Relaxed structures from a DFT study of In on Zn's site at the threading mixed (a+c) dislocation in ZnO (P63mc)

They can include metastable forms and reference structures, such as a clean host or a free molecule. Learned potentials proposed many of the starting structures, and made any amorphous part.

Carriers that the clean core traps (336 O and 336 Zn atoms, charge +1, net moment 0.3 μB), relaxed in r2SCAN:
672
Lattice="19.4025 -19.5811 2.2742 19.1206 19.5811 -3.3933 0 0 10.4225" pbc="T T T"
O 21.896 9.298 -1.962
O 17.095 12.111 -2.017
O 23.553 12.126 -1.988
O 15.593 15.001 -1.965
O 20.344 12.106 -1.931
Zn 28.363 7.479 -1.762
O 18.889 14.919 -1.828
O 22.132 14.928 -1.819
Zn 13.815 10.291 -1.665
Zn 26.73 10.245 -1.609
O 17.65 17.724 -1.614
O 20.868 17.715 -1.608
Zn 15.458 13.079 -1.47
Zn 26.887 4.738 -1.356
Zn 25.156 7.482 -1.422
Zn 17.02 10.215 -1.43
Zn 23.514 10.259 -1.387
Zn 25.181 13.056 -1.401
Zn 18.693 7.418 -1.313
Zn 21.951 7.454 -1.28
Zn 20.277 10.228 -1.332
Zn 18.71 13.019 -1.305
Zn 21.957 13.04 -1.284
Zn 17.245 15.824 -1.189
Zn 20.516 4.663 -1.104
Zn 23.739 4.677 -1.141
Zn 20.511 15.824 -1.13
Zn 35.743 0.899 -0.979
Zn 32.541 1.282 -0.955
Zn 28.884 2.093 -1.022
Zn 25.753 1.911 -0.902
Zn 19.267 18.618 -0.897
Zn 19.357 1.901 -0.821
Zn 22.558 1.898 -0.83
Zn 30.662 -0.535 -0.739
O 32.906 4.765 -0.663
Zn 21.328 -0.893 -0.485
Zn 24.527 -0.891 -0.512
Zn 27.7 -0.84 -0.525
O 8.454 1.938 -0.514
O 11.654 1.882 -0.529
Zn 34.595 3.751 -0.433
O 7.221 4.705 -0.288
Zn 26.582 -3.669 -0.167
Zn 13.012 0.556 -0.214
O 31.693 -4.4 -0.134
O 10.552 4.624 -0.126
O 9.03 7.479 -0.085
Zn 29.871 -3.546 0.027
Zn 3.647 0.915 0.028
Zn 6.847 0.93 0.013
Zn 10.029 0.875 0.002
O 29.876 4.763 0.032
O 10.694 10.323 0.054
Zn 28.384 -6.429 0.152
Zn 17.031 -3.749 0.153
Zn 5.585 3.733 0.244
O 12.306 7.388 0.167
O 28.266 7.527 0.204
Zn 8.834 3.714 0.307
O 13.867 10.31 0.331
Zn 31.579 3.979 0.434
O 13.956 4.405 0.354
Zn 7.365 6.542 0.433
O 26.663 10.293 0.36
Zn 31.618 -6.323 0.463
Zn 12.127 3.575 0.516
O 15.471 7.363 0.483
O 25.119 7.485 0.547
O 15.504 13.117 0.52
O 12.342 -4.736 0.646
O 26.854 4.707 0.61
Zn 10.596 6.47 0.602
Zn 29.94 6.624 0.626
O 17.054 10.234 0.558
O 20.279 10.244 0.648
O 23.482 10.284 0.586
O 25.123 13.114 0.573
Zn 15.579 -6.586 0.69
O 33.827 -1.726 0.671
O 18.719 7.405 0.674
O 21.949 7.444 0.697
O 18.72 13.056 0.678
O 21.932 13.082 0.693
O 10.741 -7.498 0.809
O 17.249 4.548 0.776
O 23.746 4.642 0.834
Zn 12.232 9.283 0.792
Zn 28.332 9.377 0.821
O 17.264 15.885 0.801
Zn 33.327 -3.643 0.869
O 20.534 4.619 0.882
Zn 13.826 6.329 0.936
O 20.492 15.882 0.853
O 35.757 0.996 1.006
O 32.57 1.349 1.018
O 28.961 1.973 0.95
Zn 13.798 12.202 0.957
Zn 14.048 -3.938 1.051
O 25.794 1.85 1.082
Zn 26.773 6.597 1.091
Zn 15.398 9.268 1.068
Zn 25.12 9.351 1.133
O 19.235 18.685 1.083
O 7.591 -7.472 1.192
Zn 12.421 -6.602 1.228
O 9.297 -4.693 1.219
O 30.615 -0.562 1.213
O 16.166 1.716 1.185
O 19.378 1.827 1.166
O 22.588 1.842 1.154
Zn 28.494 3.847 1.172
Zn 18.654 9.298 1.247
Zn 17.065 12.106 1.202
Zn 23.561 12.13 1.25
Zn 15.561 14.953 1.242
Zn 17.075 6.472 1.253
Zn 23.579 6.536 1.325
Zn 21.906 9.324 1.273
Zn 20.332 12.103 1.299
Zn 10.816 -9.353 1.408
O 27.719 -0.924 1.447
Zn 35.491 -0.928 1.403
Zn 15.583 3.624 1.358
Zn 20.345 6.522 1.374
Zn 18.869 14.888 1.395
Zn 22.115 14.907 1.414
O 6.199 -4.638 1.475
O 11.329 -1.958 1.524
O 21.349 -0.965 1.499
O 24.556 -0.958 1.469
Zn 25.369 3.738 1.483
O 34.524 3.876 1.523
O 14.924 -1.378 1.56
O 18.125 -1.024 1.562
Zn 32.5 -0.637 1.581
Zn 18.9 3.724 1.555
Zn 22.162 3.733 1.582
Zn 17.635 17.663 1.611
Zn 20.844 17.677 1.62
Zn 9.249 -6.582 1.711
O 8.165 -1.828 1.663
O 12.966 0.581 1.742
Zn 10.947 -3.846 1.773
O 23.358 -3.752 1.786
O 26.625 -3.744 1.825
O 4.96 -1.836 1.752
Zn 27.456 1.005 1.79
Zn 30.696 1.503 1.791
Zn 34.229 1.958 1.813
O 20.137 -3.762 1.866
Zn 17.825 0.903 1.928
Zn 20.998 0.943 1.899
Zn 24.214 0.951 1.863
O 20.135 -14.893 2.039
O 23.356 -14.884 1.959
O 21.906 -6.547 2.036
O 25.15 -6.534 2.008
O 29.958 -3.643 2.033
O 10.047 0.948 1.975
O 3.672 0.958 2.01
O 6.877 0.979 1.993
O 21.9 -12.116 2.116
O 25.148 -12.096 2.083
O 23.571 -9.325 2.102
O 26.834 -9.297 2.142
O 28.423 -6.47 2.141
O 16.966 -3.885 2.114
Zn 7.82 -3.718 2.095
Zn 14.852 0.631 2.109
O 20.341 -9.344 2.214
O 18.693 -6.595 2.232
Zn 4.623 -3.724 2.231
Zn 22.968 -1.852 2.213
Zn 26.17 -1.84 2.21
Zn 29.401 -1.72 2.176
O 5.611 3.777 2.229
Zn 19.843 -18.696 2.343
O 16.977 -14.834 2.252
O 18.69 -12.096 2.294
Zn 19.77 -1.86 2.276
Zn 13.052 -1.461 2.345
O 31.38 3.672 2.279
O 8.877 3.776 2.298
Zn 16.588 -1.974 2.377
Zn 9.825 -0.976 2.35
Zn 6.581 -0.923 2.431
O 7.387 6.578 2.417
Zn 21.765 -15.88 2.546
O 17.113 -9.335 2.492
O 31.677 -6.323 2.467
Zn 21.771 -4.647 2.529
Zn 24.991 -4.628 2.498
Zn 3.356 -0.939 2.476
O 12.208 3.67 2.521
O 15.482 -12.082 2.634
Zn 28.286 -4.545 2.616
Zn 33.055 4.641 2.596
O 10.637 6.504 2.59
O 29.854 6.524 2.594
Zn 18.58 -15.905 2.671
Zn 23.536 -13.057 2.679
Zn 25.204 -10.233 2.734
Zn 23.541 -7.442 2.678
Zn 26.783 -7.402 2.715
O 15.487 -6.549 2.655
Zn 18.633 -4.696 2.712
Zn 11.731 1.74 2.689
Zn 2.07 1.852 2.733
Zn 5.278 1.882 2.705
Zn 8.489 1.873 2.717
Zn 20.323 -13.079 2.78
Zn 21.983 -10.267 2.776
Zn 28.441 -10.224 2.834
Zn 20.352 -7.473 2.799
O 12.274 9.285 2.788
O 28.26 9.315 2.788
O 13.916 -9.312 2.913
Zn 30.032 -7.353 2.914
O 13.844 -3.672 2.902
O 33.403 -3.57 2.877
Zn 7.237 4.677 2.936
O 13.879 6.324 2.94
Zn 17.151 -13.045 3.035
Zn 18.781 -10.259 2.97
Zn 31.59 -4.402 3.047
O 13.852 12.197 2.959
O 12.309 -12.056 3.116
Zn 17.165 -7.473 3.095
O 28.361 3.699 3.141
Zn 10.535 4.583 3.085
O 26.699 6.516 3.06
Zn 9.007 7.475 3.133
O 15.439 9.248 3.065
O 25.08 9.313 3.103
O 12.33 -6.511 3.196
Zn 15.506 -4.662 3.203
O 17.109 6.43 3.243
O 18.672 9.278 3.232
O 21.896 9.298 3.25
O 17.095 12.111 3.194
O 23.553 12.126 3.223
O 15.593 15.001 3.246
Zn 15.593 -10.25 3.321
Zn 30.052 4.697 3.28
O 23.539 6.478 3.301
Zn 10.654 10.33 3.268
O 20.344 12.106 3.28
O 10.731 -9.285 3.375
O 35.459 -0.86 3.381
O 15.646 3.543 3.365
O 20.34 6.476 3.355
Zn 12.242 7.379 3.375
Zn 28.362 7.479 3.45
O 18.889 14.919 3.384
O 22.132 14.928 3.393
Zn 13.991 -12.997 3.482
O 32.424 -0.598 3.543
O 25.293 3.648 3.457
O 18.907 3.654 3.545
Zn 13.845 4.405 3.534
Zn 13.815 10.291 3.546
Zn 14.005 -7.472 3.561
O 22.126 3.659 3.564
Zn 26.73 10.245 3.603
O 17.65 17.724 3.597
O 20.868 17.715 3.603
O 9.164 -6.504 3.679
O 10.808 -3.708 3.737
Zn 15.412 7.356 3.695
Zn 15.458 13.079 3.741
Zn 12.407 -10.22 3.776
O 24.146 0.863 3.846
O 27.364 0.901 3.779
O 30.61 1.342 3.762
O 34.223 2.085 3.788
Zn 25.155 7.482 3.789
Zn 17.02 10.215 3.781
Zn 23.514 10.259 3.824
Zn 25.181 13.056 3.81
Zn 12.514 -4.681 3.896
Zn 33.818 -1.86 3.881
O 17.782 0.829 3.906
O 20.952 0.864 3.88
Zn 26.886 4.738 3.855
Zn 18.693 7.418 3.898
Zn 21.951 7.454 3.931
Zn 20.277 10.228 3.88
Zn 18.71 13.019 3.906
Zn 21.957 13.04 3.927
Zn 17.212 4.603 3.985
Zn 17.245 15.824 4.022
Zn 10.839 -7.455 4.055
O 7.735 -3.637 4.067
O 14.772 0.577 4.069
Zn 20.516 4.663 4.108
Zn 23.739 4.677 4.07
Zn 20.511 15.824 4.081
O 4.573 -3.66 4.209
O 22.922 -1.923 4.192
O 26.13 -1.917 4.189
O 29.316 -1.872 4.166
Zn 35.744 0.899 4.232
Zn 28.884 2.093 4.188
O 19.858 -18.641 4.325
O 19.719 -1.936 4.255
O 12.963 -1.325 4.308
O 9.736 -0.885 4.337
Zn 32.543 1.281 4.258
Zn 25.753 1.911 4.309
Zn 19.267 18.618 4.315
Zn 7.63 -7.459 4.437
O 16.588 -2.103 4.354
O 6.514 -0.849 4.413
Zn 16.152 1.853 4.395
Zn 19.357 1.901 4.39
Zn 22.558 1.898 4.382
O 21.775 -15.834 4.527
Zn 9.328 -4.722 4.467
O 21.712 -4.691 4.504
O 24.963 -4.667 4.482
O 3.309 -0.875 4.457
Zn 30.662 -0.534 4.471
O 32.905 4.763 4.549
O 18.568 -15.838 4.647
O 28.293 -4.592 4.616
O 23.539 -13.022 4.658
O 25.207 -10.216 4.715
O 23.517 -7.45 4.656
O 26.795 -7.409 4.703
O 18.537 -4.757 4.679
Zn 6.192 -4.659 4.714
Zn 21.328 -0.893 4.726
Zn 24.527 -0.891 4.699
Zn 27.7 -0.839 4.686
O 2.025 1.909 4.712
O 5.238 1.936 4.685
O 8.454 1.938 4.697
O 11.654 1.882 4.682
O 20.304 -13.04 4.754
O 21.959 -10.249 4.751
O 28.471 -10.21 4.824
O 20.292 -7.486 4.768
Zn 11.251 -2.076 4.764
Zn 14.896 -1.299 4.792
Zn 18.11 -0.914 4.784
Zn 34.595 3.751 4.778
O 18.728 -10.249 4.939
O 30.085 -7.355 4.915
Zn 8.126 -1.878 4.893
O 7.221 4.705 4.923
O 17.099 -13.003 5
Zn 23.336 -3.688 5.012
Zn 26.582 -3.669 5.044
Zn 4.93 -1.872 4.983
Zn 13.012 0.556 4.998
Zn 18.28 -17.739 5.092
O 17.072 -7.51 5.062
O 31.693 -4.4 5.077
Zn 20.139 -3.682 5.098
O 10.552 4.624 5.085
O 9.03 7.479 5.126
Zn 23.394 -14.914 5.191
Zn 25.135 -6.484 5.238
O 15.347 -4.774 5.157
Zn 29.871 -3.546 5.238
Zn 3.647 0.915 5.239
Zn 6.847 0.93 5.224
Zn 10.029 0.875 5.213
O 29.876 4.763 5.244
Zn 20.199 -14.932 5.278
Zn 25.157 -12.096 5.313
O 15.508 -10.272 5.287
Zn 23.581 -9.298 5.336
Zn 21.915 -6.494 5.272
O 10.694 10.323 5.265
O 13.89 -13.049 5.446
Zn 21.938 -12.12 5.354
Zn 26.818 -9.275 5.368
Zn 28.384 -6.429 5.363
Zn 17.031 -3.749 5.364
O 12.306 7.388 5.378
O 28.267 7.526 5.416
Zn 17.075 -14.895 5.498
Zn 18.761 -12.114 5.538
Zn 20.381 -9.321 5.456
O 13.895 -7.52 5.526
Zn 18.734 -6.541 5.476
Zn 5.585 3.733 5.455
Zn 8.834 3.714 5.518
O 13.867 10.31 5.542
Zn 31.579 3.976 5.646
O 13.956 4.405 5.565
Zn 7.365 6.542 5.645
O 26.663 10.293 5.571
O 12.317 -10.271 5.741
Zn 17.183 -9.348 5.736
Zn 31.618 -6.323 5.674
Zn 12.127 3.575 5.727
O 15.471 7.363 5.694
O 15.504 13.117 5.731
O 26.854 4.707 5.821
Zn 10.596 6.47 5.813
Zn 29.94 6.624 5.838
O 25.118 7.485 5.758
O 17.054 10.234 5.769
O 23.482 10.284 5.798
O 25.123 13.114 5.784
Zn 15.576 -12.134 5.879
Zn 15.58 -6.586 5.902
O 12.342 -4.736 5.858
O 33.827 -1.726 5.882
O 18.719 7.405 5.885
O 21.949 7.444 5.908
O 20.279 10.244 5.86
O 18.72 13.056 5.889
O 21.932 13.082 5.905
O 10.741 -7.498 6.02
O 17.249 4.548 5.988
O 23.746 4.642 6.045
Zn 12.232 9.283 6.003
Zn 28.332 9.377 6.032
O 17.264 15.885 6.012
Zn 33.327 -3.643 6.08
O 20.534 4.619 6.093
Zn 13.826 6.329 6.147
O 20.492 15.882 6.065
Zn 14.005 -9.362 6.158
O 35.757 0.996 6.217
O 32.57 1.348 6.23
O 28.96 1.972 6.161
Zn 13.798 12.202 6.168
Zn 14.048 -3.938 6.262
O 25.793 1.85 6.293
Zn 26.773 6.597 6.302
Zn 15.398 9.268 6.28
Zn 25.12 9.351 6.344
O 19.235 18.685 6.294
Zn 12.417 -12.117 6.362
O 7.591 -7.472 6.403
Zn 12.421 -6.602 6.44
O 9.297 -4.693 6.431
O 30.615 -0.564 6.423
O 16.166 1.716 6.396
O 19.378 1.827 6.377
O 22.588 1.842 6.365
Zn 28.494 3.847 6.383
Zn 17.065 12.106 6.414
Zn 17.075 6.472 6.464
Zn 23.579 6.537 6.537
Zn 18.654 9.298 6.459
Zn 21.906 9.324 6.484
Zn 20.332 12.103 6.51
Zn 23.561 12.13 6.461
Zn 15.561 14.953 6.454
Zn 10.816 -9.353 6.619
Zn 35.491 -0.928 6.614
Zn 15.583 3.624 6.569
Zn 20.345 6.522 6.585
Zn 18.869 14.888 6.606
Zn 22.115 14.907 6.625
O 6.199 -4.638 6.686
O 11.329 -1.958 6.735
O 21.349 -0.965 6.71
O 24.556 -0.958 6.68
O 27.719 -0.924 6.658
Zn 25.369 3.738 6.694
O 34.524 3.876 6.734
O 14.924 -1.378 6.771
O 18.125 -1.024 6.773
Zn 32.501 -0.637 6.793
Zn 18.9 3.724 6.766
Zn 22.162 3.733 6.793
Zn 17.635 17.663 6.822
Zn 20.844 17.677 6.832
Zn 9.249 -6.581 6.922
O 8.165 -1.828 6.874
Zn 10.947 -3.846 6.985
O 23.358 -3.752 6.997
O 26.625 -3.744 7.036
O 4.96 -1.836 6.964
O 12.966 0.581 6.953
Zn 27.455 1.005 7.002
Zn 30.693 1.498 7.002
Zn 34.229 1.958 7.024
O 18.228 -17.671 7.069
O 20.137 -3.762 7.077
Zn 17.825 0.903 7.14
Zn 20.998 0.943 7.111
Zn 24.214 0.951 7.075
O 23.356 -14.884 7.17
O 21.906 -6.547 7.248
O 25.15 -6.534 7.219
O 29.958 -3.643 7.244
O 10.047 0.948 7.186
O 3.672 0.958 7.221
O 6.877 0.979 7.204
O 20.135 -14.893 7.25
O 21.9 -12.116 7.327
O 25.148 -12.096 7.295
O 23.571 -9.325 7.313
O 16.966 -3.885 7.325
Zn 7.82 -3.718 7.306
Zn 14.852 0.631 7.32
O 20.341 -9.344 7.426
O 26.834 -9.297 7.353
O 18.693 -6.595 7.443
O 28.423 -6.47 7.352
Zn 4.623 -3.724 7.442
Zn 22.968 -1.852 7.424
Zn 26.17 -1.841 7.421
Zn 29.401 -1.72 7.387
O 5.611 3.778 7.441
O 16.977 -14.834 7.463
O 18.69 -12.096 7.505
Zn 19.77 -1.86 7.487
O 31.382 3.67 7.492
O 8.877 3.776 7.509
Zn 19.843 -18.696 7.554
Zn 16.588 -1.974 7.588
Zn 13.052 -1.461 7.556
Zn 9.825 -0.976 7.561
Zn 6.581 -0.923 7.643
O 7.387 6.578 7.628
O 17.113 -9.335 7.703
O 31.677 -6.323 7.679
Zn 21.771 -4.647 7.74
Zn 24.991 -4.628 7.71
Zn 3.356 -0.939 7.687
O 12.208 3.67 7.732
Zn 21.765 -15.88 7.758
O 15.482 -12.083 7.846
Zn 28.286 -4.545 7.828
Zn 33.056 4.64 7.807
O 10.637 6.504 7.801
O 29.854 6.523 7.805
Zn 18.581 -15.905 7.882
Zn 23.536 -13.057 7.89
Zn 25.204 -10.233 7.945
Zn 23.541 -7.442 7.889
Zn 26.783 -7.402 7.926
O 15.487 -6.549 7.866
Zn 18.633 -4.697 7.923
Zn 11.731 1.74 7.901
Zn 2.07 1.852 7.945
Zn 5.278 1.882 7.916
Zn 8.489 1.873 7.928
Zn 20.323 -13.079 7.991
Zn 21.983 -10.267 7.987
Zn 28.441 -10.224 8.046
Zn 20.352 -7.473 8.01
O 12.274 9.285 8
O 28.26 9.315 7.999
O 13.916 -9.312 8.124
Zn 30.032 -7.353 8.125
O 13.844 -3.672 8.113
O 33.403 -3.57 8.089
Zn 7.237 4.677 8.148
Zn 17.151 -13.045 8.246
Zn 18.781 -10.259 8.181
O 13.879 6.324 8.151
O 13.852 12.197 8.17
O 12.309 -12.056 8.328
Zn 17.165 -7.473 8.306
Zn 31.591 -4.402 8.258
Zn 10.535 4.583 8.296
O 26.699 6.516 8.271
Zn 9.007 7.475 8.344
O 15.439 9.248 8.276
O 25.08 9.313 8.314
O 12.331 -6.511 8.407
Zn 15.506 -4.662 8.414
O 28.361 3.699 8.352
O 18.672 9.278 8.443
Zn 15.592 -10.251 8.532
Zn 30.054 4.695 8.491
O 17.109 6.43 8.454
O 23.539 6.478 8.512
Zn 10.654 10.33 8.48
O 10.731 -9.285 8.586
O 35.459 -0.86 8.592
O 15.646 3.543 8.576
O 20.34 6.476 8.566
Zn 12.242 7.379 8.586
Zn 13.99 -12.999 8.693
O 25.293 3.648 8.668
Zn 13.845 4.405 8.745
Zn 14.005 -7.472 8.773
O 32.423 -0.598 8.755
O 18.907 3.654 8.757
O 22.126 3.659 8.775
O 9.164 -6.504 8.89
O 10.808 -3.708 8.948
Zn 15.412 7.356 8.906
Zn 12.407 -10.221 8.987
O 27.364 0.901 8.991
O 30.609 1.341 8.972
O 34.222 2.085 8.999
Zn 12.514 -4.681 9.108
Zn 33.818 -1.86 9.093
O 17.782 0.829 9.117
O 20.952 0.864 9.091
O 24.146 0.863 9.057
Zn 17.212 4.603 9.196
Zn 10.839 -7.456 9.266
O 7.735 -3.637 9.279
O 14.772 0.577 9.28
O 4.573 -3.66 9.42
O 22.922 -1.923 9.404
O 26.129 -1.917 9.4
O 29.315 -1.872 9.377
O 19.858 -18.641 9.536
O 19.719 -1.936 9.466
O 12.963 -1.325 9.519
O 9.736 -0.885 9.549
Zn 7.63 -7.459 9.648
O 16.588 -2.103 9.565
O 6.514 -0.849 9.624
Zn 16.152 1.853 9.606
O 21.775 -15.834 9.738
Zn 9.328 -4.722 9.678
O 21.712 -4.691 9.716
O 24.963 -4.667 9.694
O 3.309 -0.875 9.668
O 28.292 -4.592 9.827
O 18.568 -15.838 9.858
O 23.539 -13.022 9.869
O 25.207 -10.216 9.926
O 23.517 -7.45 9.867
O 26.795 -7.41 9.914
O 18.536 -4.757 9.89
Zn 6.192 -4.659 9.926
O 2.025 1.909 9.923
O 5.238 1.936 9.896
O 20.304 -13.04 9.965
O 21.959 -10.249 9.962
O 28.471 -10.21 10.035
O 20.292 -7.486 9.979
Zn 11.251 -2.076 9.976
Zn 14.896 -1.299 10.004
Zn 18.11 -0.914 9.996
O 18.728 -10.249 10.15
O 30.085 -7.355 10.126
Zn 8.126 -1.878 10.104
O 17.099 -13.003 10.212
Zn 23.336 -3.688 10.224
Zn 4.93 -1.872 10.194
Zn 18.28 -17.739 10.303
O 17.072 -7.51 10.273
Zn 20.139 -3.682 10.309
Zn 23.394 -14.914 10.403
Zn 25.135 -6.484 10.449
O 15.347 -4.774 10.368
Zn 20.199 -14.932 10.489
Zn 25.157 -12.096 10.524
O 15.508 -10.272 10.498
Zn 23.581 -9.298 10.547
Zn 21.914 -6.495 10.483
Zn 21.938 -12.12 10.565
Zn 26.818 -9.275 10.579
Zn 17.075 -14.895 10.71
O 13.89 -13.05 10.657
Zn 18.761 -12.114 10.749
Zn 20.381 -9.321 10.667
O 13.895 -7.52 10.737
Zn 18.733 -6.541 10.687
Zn 17.183 -9.348 10.947
O 12.317 -10.271 10.952
Zn 15.575 -12.135 11.09
Zn 14.004 -9.363 11.369
Zn 12.417 -12.117 11.573
O 18.228 -17.671 12.28
